Relaxed structures: amorphous Co70Zr17Si13

A learned potential made each cell by melting and quenching, and DFT then relaxed it at 0 K.

A cell of the glass, with its volume free (70 Co, 13 Si and 17 Zr atoms), relaxed in r2SCAN:
100
Lattice="10.8581 0 0 0 10.8581 0 0 0 10.8581" pbc="T T T"
Co 1.072 4.155 0.007
Co 5.813 8.164 0.031
Co 10.723 8.63 0.081
Co 6.706 10.434 0.082
Zr 10.045 2.388 0.42
Si 9.301 7.021 0.618
Zr 3.977 10.019 0.827
Co 7.685 3.83 1.003
Co 6.428 1.685 1.072
Co 4.759 3.299 1.119
Co 9.88 4.927 1.191
Zr 2.102 1.828 1.319
Co 3.577 7.629 1.291
Zr 5.42 5.816 1.405
Zr 9.314 10.382 1.413
Co 2.854 4.831 1.571
Co 7.477 8.215 1.557
Co 1.493 9.679 1.622
Zr 1.105 6.788 1.875
Co 4.6 1.288 2.43
Co 6.45 10.283 2.398
Co 8.178 1.616 2.495
Co 0.637 3.854 2.505
Co 8.053 5.859 2.477
Co 9.768 8.071 2.636
Co 5.385 8.22 2.897
Co 9.251 3.582 3.101
Co 3.579 3.398 3.193
Si 2.971 8.698 3.211
Co 10.517 1.396 3.291
Co 2.632 0.223 3.415
Zr 6.462 3.624 3.384
Co 3.615 6.286 3.475
Si 7.813 7.844 3.775
Si 1.692 2.358 3.949
Zr 0.446 9.618 3.932
Co 8.406 10.442 3.88
Co 6.324 1.053 4.044
Co 1.8 4.905 4.157
Co 6.131 6.294 4.204
Co 4.784 10.156 4.289
Zr 10.152 6.093 4.466
Co 1.662 7.391 4.821
Co 4.039 1.765 4.914
Co 8.38 1.998 4.913
Co 4.531 4.531 4.937
Co 8.361 4.414 5.11
Co 4.126 7.866 5.105
Co 6.363 8.463 5.417
Co 9.167 8.819 5.359
Co 1.292 0.885 5.53
Si 2.827 10.103 5.643
Si 9.879 0.327 5.697
Co 6.127 2.571 5.811
Zr 10.67 3.065 5.917
Co 2.529 3.38 5.854
Si 6.441 4.991 6.041
Si 3.052 5.788 5.968
Co 7.967 6.857 6.24
Zr 7.092 10.789 6.255
Co 0.568 9.547 6.463
Co 0.976 5.392 6.723
Co 10.489 7.44 6.836
Co 5.02 6.604 6.95
Co 4.511 0.769 6.992
Co 4.604 9.322 6.953
Si 9.567 5.328 7.237
Co 2.489 1.646 7.415
Zr 2.314 7.955 7.371
Zr 7.891 3.268 7.636
Zr 4.612 3.804 7.633
Co 9.142 9.399 7.635
Co 9.103 1.172 7.677
Co 0.468 0.556 7.89
Co 7.099 5.589 8.225
Co 6.235 1.519 8.309
Si 1.865 3.806 8.282
Zr 6.655 8.164 8.269
Co 3.041 5.791 8.351
Co 10.468 3.407 8.552
Co 2.812 10.351 8.663
Co 8.998 7.106 8.766
Co 0.242 9.028 8.751
Si 7.714 10.682 8.93
Co 5.266 10.232 9.047
Co 4.11 8.127 9.289
Zr 0.416 6.153 9.399
Co 5.177 5.995 9.492
Co 1.385 1.941 9.608
Co 9.835 0.115 9.785
Co 8.899 4.621 9.831
Zr 4.251 1.624 9.874
Co 6.215 3.802 9.985
Co 7.834 1.882 10.082
Co 3.357 3.976 10.189
Co 8.351 8.814 10.2
Co 2.04 8.37 10.293
Si 1.181 10.657 10.426
Co 7.354 6.271 10.519
Si 2.951 6.223 10.553

A cell of the glass, with its volume free (70 Co, 13 Si and 17 Zr atoms), relaxed in r2SCAN:
100
Lattice="10.8547 0 0 0 10.8547 0 0 0 10.8547" pbc="T T T"
Si 2.373 3.522 0.444
Zr 6.873 7.559 0.417
Co 1.451 1.072 0.486
Co 5.319 9.942 0.459
Co 3.15 5.786 0.616
Zr 4.189 1.403 0.732
Co 1.465 7.467 0.693
Si 2.897 9.671 0.829
Zr 9.674 8.227 0.933
Co 8.255 1.959 1.045
Co 4.264 7.742 0.981
Co 7.951 4.704 1.138
Co 9.802 0.111 1.245
Co 5.639 5.461 1.257
Co 10.049 5.704 1.42
Zr 10.666 3.114 1.472
Co 6.049 3.094 1.903
Co 0.823 9.612 1.877
Co 3.871 3.897 2.143
Co 7.567 9.676 2.068
Si 6.48 0.821 2.219
Co 1.587 5.303 2.257
Co 2.092 2.538 2.712
Co 2.487 8.146 2.738
Co 2.628 0.132 2.837
Si 0.414 0.791 2.878
Si 8.441 3.396 2.993
Co 0.23 7.341 3.048
Co 6.377 7.433 3.027
Zr 4.812 9.507 3.031
Co 8.704 0.908 3.271
Zr 4.14 6.22 3.334
Co 9.711 9.456 3.259
Co 4.485 1.483 3.427
Zr 8.646 6.407 3.427
Co 6.535 4.857 3.461
Co 10.788 4.681 3.857
Co 6.675 2.5 4.115
Co 10.346 2.344 4.255
Co 4.552 3.713 4.315
Si 2.279 4.181 4.275
Co 7.625 8.99 4.326
Co 6.562 0.181 4.648
Co 1.723 6.599 4.573
Zr 1.3 9.595 4.65
Co 2.288 1.677 5.018
Co 8.446 4.267 5.058
Co 3.551 7.996 5.258
Co 9.758 8.167 5.324
Co 9.422 10.614 5.316
Co 3.792 10.708 5.314
Co 5.567 9.053 5.615
Co 5.025 1.864 5.67
Co 10.187 5.953 5.745
Zr 6.547 6.618 5.73
Co 6.169 4.049 5.921
Si 3.727 5.781 6.128
Zr 8.085 1.825 6.229
Si 10.394 3.618 6.182
Co 1.458 4.978 6.234
Co 0.215 1.14 6.35
Co 3.557 3.521 6.482
Co 5.788 0.194 6.976
Zr 1.644 7.537 7.137
Zr 7.713 9.322 7.141
Co 10.561 9.416 7.099
Si 1.805 10.322 7.297
Co 3.334 1.173 7.364
Co 1.507 2.946 7.415
Co 3.937 9.578 7.435
Co 9.485 7.147 7.526
Co 4.564 7.423 7.614
Zr 8.233 4.707 7.71
Co 5.378 5.243 7.873
Co 9.448 0.253 8.125
Co 9.999 2.59 8.147
Zr 5.455 2.748 8.246
Co 0 5.024 8.26
Co 7.007 7.131 8.559
Co 1.006 1.037 8.696
Zr 2.739 5.061 8.809
Co 7.855 1.913 9.029
Co 5.276 0.327 9.139
Co 9.103 8.492 9.291
Si 5.338 8.853 9.281
Co 2.977 2.279 9.37
Si 0.298 7.056 9.465
Co 3.074 10.619 9.541
Co 2.893 7.97 9.616
Co 0.744 3.139 9.73
Co 6.761 5.133 9.879
Co 8.985 6.118 9.925
Co 4.828 6.484 9.868
Zr 0.559 9.734 9.884
Co 9.18 3.778 10.137
Si 9.978 1.404 10.225
Zr 7.656 10.549 10.317
Co 4.62 4.045 10.474
Si 6.726 2.986 10.639
Co 0.717 5.22 10.717

A cell of the glass, with its volume free (70 Co, 13 Si and 17 Zr atoms), relaxed in r2SCAN:
100
Lattice="10.8602 0 0 0 10.8602 0 0 0 10.8602" pbc="T T T"
Co 10.751 6.311 0.124
Zr 2.866 10.673 0.071
Si 5.923 5.614 0.158
Si 3.568 2.539 0.534
Zr 9.325 8.705 0.564
Zr 4.238 7.826 0.875
Co 6.682 9.565 1.015
Si 0.145 0.029 1.101
Co 5.299 0.461 1.146
Co 1.44 8.569 1.111
Co 8.527 4.035 1.171
Co 4.007 4.934 1.25
Co 2.04 6.125 1.443
Zr 8.162 0.785 1.489
Co 10.404 2.415 1.479
Zr 6.108 3.084 1.498
Co 6.946 7.494 1.662
Co 10.79 4.765 1.938
Co 1.943 3.488 1.982
Co 8.986 6.56 2.133
Co 6.435 5.39 2.381
Co 1.59 1.182 2.503
Co 3.312 9.896 2.544
Co 3.879 1.454 2.665
Co 0.316 7.031 2.702
Co 2.61 7.722 3.06
Co 8.462 9.224 3.082
Co 4.259 3.768 3.223
Co 10.044 0.69 3.256
Co 8.544 4.754 3.41
Co 8.319 2.487 3.534
Zr 0.809 9.549 3.506
Zr 5.774 9.631 3.48
Co 1.963 5.172 3.637
Co 6.055 1.513 3.661
Co -0.001 3.094 3.688
Co 7.157 7.048 3.994
Zr 4.467 6.512 4.104
Co 2.405 2.787 4.235
Si 9.621 7.657 4.312
Co 7.938 0.26 4.479
Co 10.485 5.488 4.489
Co 3.15 0.407 4.626
Zr 6.37 4.153 4.783
Co 0.945 1.132 4.851
Si 3.31 9.049 4.854
Si 4.474 2.135 5.258
Co 9.576 1.613 5.38
Co 10.003 10.054 5.412
Zr 1.539 7.085 5.521
Si 9.093 3.838 5.576
Co 3.699 4.405 5.685
Co 8.522 6.078 5.8
Co 5.985 0.176 5.87
Co 5.122 8.518 6.044
Zr 7.737 8.762 5.965
Co 7.369 2.132 6.139
Zr 0.961 3.907 6.103
Co 6.192 6.272 6.226
Co 1.545 10.071 6.218
Co 2.519 1.939 6.692
Co 10.166 7.581 6.653
Co 0.134 1.045 7.015
Co 3.639 6.62 7.024
Co 7.433 4.325 7.162
Co 8.526 0.247 7.276
Co 4.958 2.529 7.453
Zr 3.907 10.677 7.507
Co 9.413 2.697 7.645
Si 5.088 4.783 7.554
Co 10.595 9.677 7.733
Co 2.903 4.199 7.938
Si 5.604 7.401 8.028
Si 1.89 8.582 8.037
Co 6.394 9.496 8.016
Si 6.464 0.925 8.056
Co 1.5 6.116 8.085
Co 8.005 7.189 8.131
Zr 9.779 5.198 8.253
Co 0.823 2.787 8.517
Co 1.58 0.324 8.598
Si 8.588 9.269 8.769
Co 6.654 5.545 8.934
Co 10.43 7.645 9.034
Co 3.959 8.516 9.034
Co 3.081 2.103 9.078
Zr 7.481 3.075 9.51
Co 4.111 6.137 9.527
Zr 9.912 0.874 9.592
Co 4.722 3.854 9.77
Co 7.507 0.045 9.904
Co 5.206 1.485 9.936
Co 0.613 9.491 10.022
Si 5.361 9.987 9.999
Co 1.93 7.403 10.071
Co 6.479 7.822 10.136
Co 10.086 3.605 10.327
Zr 1.872 4.505 10.296
Co 8.302 6.023 10.706
Co 1.291 1.912 10.834

A cell of the glass, with its volume free (70 Co, 13 Si and 17 Zr atoms), relaxed in r2SCAN:
100
Lattice="10.861 0 0 0 10.861 0 0 0 10.861" pbc="T T T"
Si 10.846 5.9 0.103
Co 9.448 0.875 0.266
Co 5.114 1.752 0.364
Zr 7.999 5.527 0.364
Co 9.939 7.919 0.407
Si 2.757 9.272 0.499
Co 0.581 10.149 0.569
Co 7.818 2.464 0.736
Co 4.284 4.164 0.714
Si 3.456 6.242 0.677
Zr 5.507 8.34 0.713
Co 2.693 0.71 1.041
Co 1.463 7.43 1.002
Co 8.5 9.738 1.032
Si 2.369 2.926 1.311
Zr 10.337 3.512 1.466
Co 0.48 1.288 1.796
Co 6.256 3.677 1.833
Co 5.557 6.03 1.937
Co 4.703 10.659 1.885
Co 8.048 7.562 2.04
Si 6.599 1.332 2.261
Co 1.766 5.117 2.262
Co 10.121 6.286 2.255
Co 4.349 2.29 2.507
Co 6.792 9.901 2.467
Co 8.951 0.753 2.566
Zr 10.392 9.095 2.742
Co 2.23 9.249 2.75
Co 3.331 6.97 2.871
Co 8.347 3.106 3.098
Co 4.334 4.511 3.23
Si 3.2 0.689 3.498
Co 1.827 2.82 3.533
Si 6.408 7.938 3.518
Co 4.391 8.944 3.532
Co 1.01 0.214 3.632
Co 1.112 7.099 3.567
Zr 7.251 5.333 3.836
Co 10.434 2.141 4.124
Co 6.145 2.843 4.199
Co 8.27 9.475 4.212
Si 9.241 7.19 4.259
Zr 10.764 4.706 4.385
Co 2.671 5.283 4.587
Co 4.903 6.613 4.607
Zr 5.816 0.081 4.655
Co 8.169 1.428 4.732
Co 3.796 2.623 4.913
Co 10.041 10.83 5.029
Co 0.934 9.118 5.123
Co 3 10.033 5.102
Co 2.824 7.617 5.293
Co 8.5 3.679 5.53
Co 4.969 4.449 5.625
Co 1.579 1.038 5.652
Co 0.381 6.888 5.781
Co 1.726 3.334 5.942
Co 4.841 8.818 6.017
Co 9.657 8.622 6.086
Co 8.904 5.982 6.177
Zr 7.134 7.904 6.2
Co 4.026 0.911 6.387
Co 8.23 10.697 6.482
Si 6.796 5.063 6.743
Co 2.117 5.533 6.811
Zr 10.176 2.321 6.94
Zr 6.79 2.157 6.99
Co 10.731 4.884 7.14
Co 3.94 3.361 7.442
Zr 4.476 6.519 7.44
Co 1.564 7.834 7.449
Si 6.055 10.333 7.399
Zr 0.218 10.261 7.591
Co 2.225 1.537 7.801
Zr 3.365 9.624 7.834
Co 8.521 4.475 8.086
Co 8.108 9.2 8.227
Co 1.639 3.78 8.325
Co 7.195 6.491 8.55
Zr 9.848 7.143 8.509
Co 9.103 0.69 8.584
Co 4.774 1.179 8.634
Co 5.728 8.492 8.789
Co 1.558 6.165 9.077
Co 10.443 4.352 9.442
Si 3.531 4.831 9.355
Zr 5.981 3.642 9.516
Co 2.23 0.051 9.625
Si 8.759 2.736 9.55
Co 1.047 8.668 9.616
Co 3.359 7.732 9.731
Co 3.276 2.516 9.886
Si 9.689 9.714 9.862
Zr 6.93 0.152 10.014
Zr 0.64 1.941 9.973
Co 5.427 6.202 10.149
Co 7.756 8.048 10.256
Co 4.415 10.435 10.317
Co 1.784 4.528 10.768
